Relaxed structures: Fm-3m ThSe(100) on Fm-3m YSb(100)

9 cells of ThSe(100) on 8 of YSb(100), with [01-1] along [001]; the film is strained by −1.5% and −1.5% in the plane and +0.8% along its normal. The learned potential PET-MAD placed the film on the substrate, for up to three pairs of terminations. DFT then relaxed up to 6 Å on each side of the interface, with the rest of the substrate held and the rest of the film rigid, and the same atoms of each slab alone.

The interface (32 Sb, 36 Se, 36 Th and 32 Y atoms), relaxed in r2SCAN+rVV10:
136
Lattice="8.7574 8.7574 0 -8.7574 8.7574 0 0 0 35.84" pbc="T T F"
Sb -0.003 0.008 6.916
Sb -4.381 4.386 6.916
Sb -0.003 4.386 6.916
Sb 4.376 4.386 6.916
Sb -4.381 8.765 6.916
Sb -0.003 8.765 6.916
Sb 4.376 8.765 6.916
Sb -0.003 13.144 6.916
Y -2.193 2.198 7.165
Y 2.186 2.198 7.165
Y -6.572 6.577 7.165
Y -2.193 6.577 7.165
Y 2.186 6.577 7.165
Y 6.564 6.577 7.165
Y -2.193 10.955 7.165
Y 2.185 10.955 7.165
Y 0.001 0.006 10.074
Y -4.378 4.385 10.074
Y 0.001 4.385 10.074
Y 4.379 4.385 10.074
Y -4.378 8.764 10.074
Y 0.001 8.764 10.074
Y 4.379 8.764 10.074
Y 0.001 13.142 10.074
Sb -2.191 2.196 10.154
Sb 2.188 2.196 10.154
Sb -6.569 6.575 10.154
Sb -2.191 6.575 10.154
Sb 2.188 6.575 10.154
Sb 6.567 6.575 10.154
Sb -2.191 10.953 10.154
Sb 2.188 10.953 10.154
Sb 4.373 8.762 13.149
Y -2.19 2.2 13.236
Sb -0.012 4.377 13.176
Sb 4.372 4.375 13.173
Y -6.567 6.576 13.199
Y -2.229 6.569 13.219
Y 2.169 6.56 13.223
Sb -4.383 8.764 13.166
Sb -0.012 8.76 13.175
Sb 8.745 8.759 13.178
Y -6.578 10.916 13.222
Y -2.203 10.94 13.238
Y 2.176 10.983 13.23
Sb -0.009 13.137 13.178
Sb 4.372 13.133 13.176
Y -2.163 15.322 13.23
Y 4.37 4.414 16.134
Y 4.335 8.717 16.075
Y 0.019 8.765 16.142
Y -0.007 0.009 16.213
Y -4.382 4.387 16.214
Y -0.016 4.37 16.156
Y -4.401 8.744 16.216
Y -0.019 13.124 16.202
Sb -6.562 6.579 16.308
Sb 2.153 6.548 16.404
Sb -2.243 6.578 16.373
Sb -6.569 10.902 16.382
Sb 2.185 10.995 16.4
Sb -2.151 15.326 16.4
Sb -2.226 10.922 16.5
Sb 6.538 10.934 16.491
Se -3.977 9.229 19.27
Se 7.811 9.236 19.32
Se 4.793 12.261 19.311
Se 4.791 6.345 19.433
Se 1.89 9.243 19.436
Se -0.953 12.249 19.38
Se 1.888 3.469 19.492
Se -0.987 6.338 19.504
Se 1.878 15.093 19.602
Th -1.086 3.361 19.74
Th -3.92 6.373 19.708
Th 1.914 6.365 19.692
Th -6.831 9.297 19.71
Th -1.109 9.334 19.75
Th 1.93 12.139 19.705
Th -1.072 15.13 19.701
Th 4.911 9.367 19.779
Th -3.871 12.098 19.753
Th 1.89 3.412 22.441
Th -1.033 6.336 22.447
Th 4.812 6.332 22.416
Th -3.945 9.259 22.354
Th 1.886 9.259 22.419
Th 7.724 9.255 22.374
Th -1.031 12.173 22.396
Th 4.809 12.17 22.371
Th 1.888 15.09 22.493
Se -1.026 3.42 22.774
Se -3.952 6.335 22.754
Se 1.888 6.334 22.753
Se 4.799 9.244 22.795
Se -6.869 9.25 22.757
Se -1.024 9.251 22.776
Se -3.953 12.18 22.78
Se 1.888 12.175 22.76
Se -1.029 15.093 22.76
Se 1.886 3.41 25.384
Se -1.033 6.329 25.384
Se 4.805 6.329 25.384
Se -3.952 9.248 25.384
Se 1.886 9.248 25.384
Se 7.724 9.248 25.384
Se -1.033 12.167 25.384
Se 4.805 12.167 25.384
Se 1.886 15.086 25.384
Th -1.032 3.41 25.808
Th -3.952 6.329 25.808
Th 1.887 6.329 25.808
Th -6.871 9.248 25.808
Th -1.032 9.248 25.808
Th 4.806 9.248 25.808
Th -3.952 12.167 25.808
Th 1.887 12.167 25.808
Th -1.032 15.087 25.808
Th 1.884 3.378 28.269
Th -1.036 6.297 28.269
Th 4.803 6.297 28.269
Th -3.955 9.216 28.269
Th 1.884 9.216 28.269
Th 7.722 9.216 28.269
Th -1.036 12.136 28.269
Th 4.803 12.136 28.269
Th 1.884 15.055 28.269
Se -1.037 3.379 28.93
Se -3.957 6.298 28.93
Se 1.882 6.298 28.93
Se -6.876 9.217 28.93
Se -1.037 9.217 28.93
Se 4.801 9.217 28.93
Se -3.957 12.136 28.93
Se 1.882 12.136 28.93
Se -1.037 15.055 28.93

The strained slab of Fm-3m ThSe(100) alone (36 Se and 36 Th atoms), relaxed in r2SCAN+rVV10:
72
Lattice="8.7574 8.7574 0 -8.7574 8.7574 0 0 0 23.04" pbc="T T F"
Se 1.823 3.388 6.687
Se -1.096 6.308 6.687
Se 4.742 6.308 6.687
Se -4.015 9.227 6.687
Se 1.823 9.227 6.687
Se 7.661 9.227 6.687
Se -1.096 12.146 6.687
Se 4.742 12.146 6.687
Se 1.823 15.065 6.687
Th -1.096 3.389 7.371
Th -4.015 6.308 7.371
Th 1.823 6.308 7.371
Th -6.934 9.227 7.371
Th -1.096 9.227 7.371
Th 4.742 9.227 7.371
Th -4.015 12.146 7.371
Th 1.823 12.146 7.371
Th -1.096 15.065 7.371
Th 1.822 3.39 9.849
Th -1.097 6.309 9.849
Th 4.741 6.309 9.849
Th -4.016 9.229 9.849
Th 1.822 9.229 9.849
Th 7.66 9.229 9.849
Th -1.097 12.148 9.849
Th 4.741 12.148 9.849
Th 1.822 15.067 9.849
Se -1.097 3.391 10.316
Se -4.016 6.31 10.316
Se 1.822 6.31 10.316
Se -6.935 9.229 10.316
Se -1.097 9.229 10.316
Se 4.741 9.229 10.316
Se -4.016 12.148 10.316
Se 1.822 12.148 10.316
Se -1.097 15.067 10.316
Se 1.821 3.394 12.876
Se -1.098 6.313 12.876
Se 4.74 6.313 12.876
Se -4.018 9.232 12.876
Se 1.821 9.232 12.876
Se 7.659 9.232 12.876
Se -1.098 12.151 12.876
Se 4.74 12.151 12.876
Se 1.821 15.071 12.876
Th -1.097 3.394 13.299
Th -4.017 6.313 13.299
Th 1.822 6.313 13.299
Th -6.936 9.232 13.299
Th -1.097 9.232 13.299
Th 4.741 9.232 13.299
Th -4.017 12.151 13.299
Th 1.822 12.151 13.299
Th -1.097 15.07 13.299
Th 1.819 3.362 15.761
Th -1.101 6.281 15.761
Th 4.738 6.281 15.761
Th -4.02 9.2 15.761
Th 1.819 9.2 15.761
Th 7.657 9.2 15.761
Th -1.101 12.12 15.761
Th 4.738 12.12 15.761
Th 1.819 15.039 15.761
Se -1.102 3.363 16.422
Se -4.022 6.282 16.422
Se 1.817 6.282 16.422
Se -6.941 9.201 16.422
Se -1.103 9.201 16.422
Se 4.736 9.201 16.422
Se -4.022 12.12 16.422
Se 1.817 12.12 16.422
Se -1.102 15.039 16.422
